Relaxed structures: Cd0.3125Mg0.6875S/In0.0625Al0.4375Ga0.5As0.8125P0.1875 on Zn0.125Mg0.875S(110)

Each layer is strained to the substrate's lattice, and an alloy is one quasirandom cell.

Bulk Cd0.3125Mg0.6875S, strained in its (110) plane (5 Cd, 11 Mg and 16 S atoms), relaxed in r2SCAN+rVV10:
32
Lattice="7.9366 0 0 0 11.224 0 0 0 8.231" pbc="T T T"
Cd 3.989 0.048 1.048
Cd 7.915 0.026 1.036
S 5.961 4.199 1.023
Mg 3.995 5.629 1.015
Mg 7.934 5.637 1.027
S 1.989 9.742 0.981
S 5.948 9.676 1.033
S 1.997 4.256 1.081
S 0 1.493 3.085
Mg 1.997 2.874 3.086
Mg 5.949 2.886 3.088
S 4.039 6.913 3.079
S 7.875 6.928 3.095
Cd 1.995 8.386 3.108
Mg 5.951 8.39 3.089
S 3.975 1.449 3.154
Mg 3.971 0.024 5.143
Cd 7.896 0 5.123
S 1.976 4.271 5.077
Mg 3.972 5.638 5.146
S 5.871 9.718 5.137
S 5.94 4.206 5.15
Mg 7.908 5.63 5.156
S 2.033 9.792 5.209
S 4.043 1.399 7.146
S 7.879 1.444 7.192
Cd 2.005 2.88 7.188
Mg 5.951 2.888 7.201
S -0.001 6.975 7.2
S 3.968 6.966 7.198
Mg 1.986 8.386 7.201
Mg 5.95 8.389 7.199

Bulk In0.0625Al0.4375Ga0.5As0.8125P0.1875, strained in its (110) plane (7 Al, 13 As, 8 Ga, 1 In and 3 P atoms), relaxed in r2SCAN+rVV10:
32
Lattice="7.9366 0 0 0 11.224 0 0 0 8.0127" pbc="T T T"
As 2.002 4.205 1.015
As 5.933 4.204 1.017
Ga 7.933 5.602 1.013
As 2.095 9.736 1.016
P 5.844 9.733 1.017
In 7.896 11.181 1.005
Al 3.968 5.653 1.05
Al 4.014 11.22 1.051
P 3.98 1.39 2.997
Al 2.049 2.793 3.012
Ga 5.901 2.8 3.023
P 3.973 7.004 3.011
As 7.927 7.023 2.998
Ga 2.036 8.364 3.022
Ga 5.895 8.397 2.978
As 0.002 1.475 3.085
Al 3.972 0.043 4.962
As 2.012 4.232 4.992
As 5.924 4.228 4.998
Ga 7.927 5.621 4.997
Ga 3.977 5.668 4.962
As 2.001 9.819 4.994
As 5.934 9.813 4.994
Ga 7.931 11.211 4.99
As 7.935 1.472 6.918
As 3.975 1.378 7.024
Al 2.014 2.836 7.001
Al 5.927 2.836 7
As 3.97 6.996 7.007
As 7.924 7.022 7.019
Al 2 8.41 6.996
Ga 5.924 8.44 7.04

A superlattice of the two layers (14 Al, 26 As, 10 Cd, 16 Ga, 2 In, 22 Mg, 6 P and 32 S atoms), relaxed in r2SCAN:
128
Lattice="7.9366 0 0 0 11.224 0 0 0 32.4874" pbc="T T T"
Cd 4.005 0.016 0.936
Cd 7.896 0.008 0.94
S 1.986 4.078 1.003
S 5.95 4.054 1.012
Mg 3.98 5.52 1.007
Mg 7.924 5.525 1.03
S 5.951 9.597 1.012
S 1.983 9.667 0.956
Cd 1.993 8.23 3.048
S 7.934 1.346 3.109
Mg 2.002 2.687 3.071
Mg 5.934 2.695 3.106
S 4.042 6.758 3.091
S 7.865 6.777 3.111
Mg 5.945 8.252 3.054
S 3.969 1.279 3.172
S 1.987 4.129 5.04
S 5.948 4.056 5.14
S 5.884 9.558 5.119
Mg 3.982 11.075 5.146
Cd 7.913 11.073 5.134
Mg 3.989 5.485 5.161
Mg 7.915 5.479 5.169
S 2.042 9.618 5.178
S 4.033 1.237 7.152
S 7.876 1.306 7.196
Cd 2.006 2.749 7.169
Mg 5.934 2.731 7.189
S 3.97 6.809 7.211
S 7.931 6.818 7.213
Mg 1.987 8.221 7.176
Mg 5.945 8.237 7.183
S 5.943 4.041 9.249
S 1.99 9.586 9.187
S 1.991 4.106 9.317
Mg 3.986 5.485 9.271
Mg 7.916 5.476 9.274
S 5.949 9.518 9.262
Cd 3.99 11.124 9.308
Cd 7.916 11.103 9.271
S 7.934 1.349 11.32
Mg 2 2.719 11.326
Mg 5.936 2.725 11.312
S 4.043 6.76 11.349
Cd 1.989 8.227 11.316
Mg 5.949 8.242 11.329
S 3.97 1.286 11.439
S 7.866 6.766 11.354
S 1.989 4.119 13.311
S 5.944 4.052 13.36
Mg 3.985 5.467 13.413
Mg 7.917 5.467 13.425
S 2.042 9.634 13.414
S 5.883 9.579 13.362
Mg 3.98 11.082 13.436
Cd 7.914 11.085 13.37
S 7.894 1.35 15.396
Mg 5.933 2.753 15.409
Mg 1.984 8.266 15.422
S 4.032 1.212 15.506
Cd 2.021 2.832 15.517
S 3.983 6.847 15.479
S 7.912 6.874 15.465
Mg 5.938 8.341 15.471
As 2.118 9.823 17.434
Al 4.017 0.075 17.532
As 5.913 4.306 17.457
Al 3.993 5.774 17.541
P 5.824 9.826 17.485
In 7.902 11.204 17.543
As 2.014 4.387 17.556
Ga 7.901 5.675 17.552
P 3.978 1.539 19.43
As 7.934 1.634 19.519
Al 2.053 2.945 19.506
Ga 5.891 2.964 19.487
P 3.977 7.168 19.468
As 7.925 7.197 19.454
Ga 2.044 8.54 19.483
Ga 5.889 8.569 19.472
Ga 7.933 0.15 21.443
Al 3.971 0.199 21.407
Ga 3.976 5.813 21.411
Ga 7.928 5.766 21.446
As 2.012 4.377 21.481
As 5.925 4.375 21.471
As 2.001 9.976 21.466
As 5.935 9.976 21.481
As 0 1.631 23.376
As 3.975 1.535 23.467
Al 2.015 2.989 23.487
Al 5.927 2.99 23.475
As 3.969 7.146 23.457
As 7.928 7.172 23.465
Al 2.002 8.562 23.463
Ga 5.925 8.586 23.509
Al 4.015 0.147 25.498
In 7.898 0.107 25.47
As 2.003 4.358 25.51
As 5.935 4.358 25.504
Al 3.968 5.805 25.513
Ga 7.936 5.756 25.47
As 2.098 9.888 25.497
P 5.844 9.886 25.492
P 3.982 1.541 27.436
As 7.928 7.181 27.447
Al 2.051 2.94 27.503
Ga 5.901 2.955 27.516
P 3.976 7.156 27.469
Ga 2.039 8.516 27.507
Ga 5.895 8.553 27.453
As 0.001 1.625 27.554
Al 3.969 0.2 29.392
Ga 0 5.78 29.438
Ga 3.97 5.836 29.425
Ga 0.001 0.141 29.46
As 2.009 4.385 29.482
As 5.93 4.394 29.495
As 2.005 9.972 29.491
As 5.934 9.973 29.473
As 0 1.584 31.419
As 3.968 1.582 31.391
Ga 5.952 8.457 31.409
Al 5.949 2.948 31.464
Al 1.987 2.955 31.465
As 0.015 7.098 31.485
As 3.953 7.112 31.484
Al 1.984 8.511 31.458
